Relaxed point defects in Hf5N2 (C2/c)

Each is one defect in a periodic cell, named by the atoms that it adds and removes. Nearby atoms may have rearranged, and its site needn't be the most stable one. Unless it was free, the lattice is the bulk crystal's, which may come from another functional.

V in place of one Hf atom (Hf59N24V), relaxed in LDA:
84
Lattice="3.0015 0 -11.6277 8.4897 -8.1071 -5.8155 -8.4897 -8.1071 5.8155" pbc="T T T"
Hf 6.379 -10.401 -13.717
Hf 6.384 -4.996 -13.721
N 8.35 -9.435 -13.386
N 5.401 -12.14 -12.783
N 5.4 -6.734 -12.779
Hf 7.363 -7.704 -12.443
Hf 4.476 -13.898 -11.834
Hf 4.482 -8.505 -11.835
Hf 4.479 -3.09 -11.846
Hf 5.628 -11.217 -10.81
Hf 5.639 -5.803 -10.813
N 7.6 -6.767 -10.48
Hf 2.628 -15.763 -10.185
Hf 2.631 -10.362 -10.162
Hf 2.63 -4.937 -10.173
N 4.654 -9.49 -9.856
N 4.652 -4.06 -9.876
Hf 6.621 -8.517 -9.535
Hf 3.697 -13.165 -8.872
Hf 3.732 -7.716 -8.936
Hf 3.725 -2.296 -8.929
Hf 0.776 -13.934 -8.519
Hf 0.771 -8.503 -8.508
Hf 0.783 -3.091 -8.502
Hf 4.865 -10.447 -7.889
Hf -2.117 -7.686 -7.934
Hf 4.876 -4.994 -7.908
N -0.134 -12.156 -7.565
N 6.833 -9.456 -7.574
N -0.143 -6.734 -7.574
Hf 1.878 -5.869 -7.268
Hf 1.871 -0.4 -7.268
Hf 1.893 -11.32 -7.234
N -3.08 -9.429 -6.976
N 3.901 -6.742 -6.967
N 3.869 -12.226 -6.906
Hf -1.12 -10.406 -6.632
Hf 5.864 -7.708 -6.635
Hf -1.126 -4.997 -6.629
Hf 2.978 -8.52 -6.04
Hf 2.979 -3.075 -6.03
V 3.038 -13.83 -5.903
Hf 0.082 -13.138 -5.615
Hf 0.024 -7.706 -5.605
Hf 0.029 -2.294 -5.599
Hf 4.111 -11.237 -4.979
Hf -2.855 -8.502 -5.009
Hf 4.124 -5.806 -5.004
N -0.897 -9.474 -4.667
N 6.086 -6.775 -4.672
N -0.896 -4.066 -4.662
Hf 1.158 -15.715 -4.401
Hf 1.124 -10.333 -4.356
Hf 1.129 -4.93 -4.361
N 3.149 -9.471 -4.06
N -3.842 -6.776 -4.058
N 3.156 -4.058 -4.062
Hf -1.873 -11.212 -3.723
Hf 5.115 -8.516 -3.727
Hf -1.884 -5.8 -3.713
Hf 2.233 -13.096 -3.145
Hf 2.228 -7.702 -3.125
Hf 2.237 -2.289 -3.13
Hf -0.72 -13.911 -2.693
Hf -0.724 -8.498 -2.699
Hf -0.719 -3.106 -2.689
Hf -3.608 -7.703 -2.09
N -1.649 -12.141 -1.756
N -1.648 -6.741 -1.75
Hf 0.375 -11.271 -1.451
Hf 0.374 -0.467 -1.464
Hf 0.373 -5.867 -1.449
N -4.593 -9.413 -1.151
Hf -2.623 -10.402 -0.812
Hf -2.655 -5.037 -0.786
Hf -1.475 -13.113 0.212
Hf -1.451 -7.721 0.218
Hf -1.485 -2.316 0.206
Hf -4.348 -8.458 0.795
N -2.395 -9.473 1.154
N -2.401 -4.069 1.159
N -5.328 -6.713 1.695
Hf -3.367 -11.215 2.093
Hf -3.364 -5.806 2.09
